Relaxed structures from a DFT study of the etch step ClF3(g) → ClF2 (near the surface, with no covalent bond to it) + F (on 1 S), where the ClF2 is held as an anion (ClF3 breaking its Cl-F bond) on monolayer MoS2

They can include metastable forms and reference structures, such as a clean host or a free molecule. Learned potentials proposed many of the starting structures, and made any amorphous part.

A slab (ClF3Mo16S32), relaxed in r2SCAN+rVV10 with the first atom held:
52
Lattice="12.6927 0 0 -6.3464 10.9922 0 0 0 20" pbc="T T F"
S 1.587 0.916 6
S 4.758 0.914 5.999
S 7.931 0.913 5.997
S 11.106 0.915 5.997
S 0.001 3.663 6.001
S 3.173 3.664 6.001
S 6.343 3.663 5.997
S 9.521 3.664 5.994
S -1.586 6.412 6.001
S 1.588 6.413 6.004
S 4.761 6.412 6.004
S 7.933 6.412 5.997
S -3.173 9.16 6
S 0 9.159 6.001
S 3.173 9.16 6.003
S 6.346 9.159 6.01
Mo 9.518 1.833 7.549
Mo 7.933 4.578 7.549
Mo -0.001 1.831 7.556
Mo 3.173 1.832 7.555
Mo 6.345 1.831 7.553
Mo -1.587 4.579 7.554
Mo 1.587 4.579 7.557
Mo 4.759 4.579 7.556
Mo -3.175 7.327 7.556
Mo 0 7.328 7.557
Mo 3.175 7.328 7.56
Mo 6.349 7.318 7.56
Mo -4.753 10.08 7.558
Mo -1.587 10.075 7.556
Mo 1.585 10.075 7.557
Mo 4.752 10.083 7.56
S 1.589 0.921 9.113
S 4.76 0.916 9.111
S 7.932 0.918 9.108
S 11.098 0.926 9.11
S -0.002 3.663 9.112
S 3.173 3.662 9.112
S 6.349 3.662 9.108
S 9.518 3.663 9.107
S -1.588 6.41 9.112
S 1.586 6.411 9.114
S 4.76 6.407 9.116
S 7.939 6.399 9.11
S -3.169 9.158 9.114
S -0.001 9.16 9.112
S 3.169 9.162 9.116
S 6.348 9.161 9.095
Cl 6.904 9.489 11.849
F 12.483 0.058 11.874
F 7.694 7.942 11.908
F -5.359 9.722 13.416

A slab (ClF3Mo16S32), relaxed in r2SCAN+rVV10 with the first atom held:
52
Lattice="12.6927 0 0 -6.3464 10.9922 0 0 0 20" pbc="T T F"
S 1.587 0.916 6
S 4.76 0.915 6.002
S 7.933 0.912 6.004
S 11.105 0.914 6.002
S 0 3.662 6.001
S 3.173 3.662 6.001
S 6.345 3.661 6.001
S 9.52 3.661 6.001
S -1.586 6.41 5.998
S 1.587 6.411 6.011
S 4.759 6.41 5.998
S 7.933 6.408 5.994
S -3.172 9.162 5.997
S 0 9.158 6.004
S 3.173 9.158 6.004
S 6.345 9.162 5.997
Mo -3.175 7.327 7.549
Mo 6.348 7.327 7.549
Mo 0 1.83 7.557
Mo 3.174 1.83 7.557
Mo 6.346 1.83 7.558
Mo 9.52 1.83 7.558
Mo -1.587 4.58 7.557
Mo 1.587 4.569 7.559
Mo 4.76 4.58 7.557
Mo 7.933 4.578 7.554
Mo -0.01 7.329 7.561
Mo 3.183 7.329 7.561
Mo -4.76 10.075 7.553
Mo -1.587 10.075 7.557
Mo 1.587 10.073 7.56
Mo 4.76 10.075 7.557
S 1.586 0.913 9.112
S 4.759 0.914 9.113
S 7.933 0.915 9.114
S 11.107 0.914 9.113
S -0.004 3.659 9.114
S 3.177 3.659 9.115
S 6.347 3.664 9.112
S 9.519 3.664 9.112
S -1.601 6.411 9.11
S 1.587 6.407 9.094
S 4.774 6.411 9.11
S 7.933 6.412 9.107
S -3.176 9.157 9.109
S -0.004 9.161 9.117
S 3.177 9.161 9.117
S 6.349 9.157 9.109
F -0.153 5.796 11.894
Cl 1.585 5.827 11.856
F 3.324 5.831 11.896
F 1.588 5.39 13.439

A slab (ClF3Mo16S32), relaxed in r2SCAN+rVV10 with the first atom held:
52
Lattice="12.6927 0 0 -6.3464 10.9922 0 0 0 20" pbc="T T F"
S 1.587 0.916 6
S 4.763 0.916 5.999
S 7.935 0.918 6.003
S 11.107 0.917 6.003
S -0.001 3.665 5.999
S 3.175 3.666 5.995
S 6.351 3.665 6
S 9.521 3.666 6.003
S -1.586 6.414 6.003
S 1.587 6.417 5.998
S 4.762 6.417 6
S 7.935 6.415 6.003
S -3.172 9.162 6.003
S 0.002 9.162 6.002
S 3.175 9.163 6.003
S 6.348 9.162 6.004
Mo 0.002 1.834 7.557
Mo 3.175 1.831 7.552
Mo 6.347 1.834 7.557
Mo 9.521 1.834 7.559
Mo -1.585 4.582 7.558
Mo 1.586 4.584 7.55
Mo 4.764 4.583 7.551
Mo 7.934 4.582 7.557
Mo -3.171 7.33 7.559
Mo 0.002 7.33 7.557
Mo 3.174 7.329 7.556
Mo 6.348 7.33 7.559
Mo -4.759 10.079 7.558
Mo -1.585 10.078 7.557
Mo 1.588 10.078 7.558
Mo 4.761 10.078 7.559
S 1.59 0.92 9.112
S 4.76 0.918 9.113
S 7.933 0.919 9.114
S 11.108 0.919 9.114
S 0.004 3.667 9.111
S 3.175 3.666 9.093
S 6.346 3.666 9.112
S 9.521 3.667 9.113
S -1.584 6.414 9.113
S 1.588 6.413 9.111
S 4.76 6.412 9.112
S 7.935 6.414 9.114
S -3.171 9.163 9.114
S 0.001 9.162 9.113
S 3.174 9.161 9.113
S 6.348 9.162 9.114
F 2.17 3.065 12.053
F 4.465 2.887 12.211
Cl 3.319 4.151 12.397
F 2.071 5.319 12.531
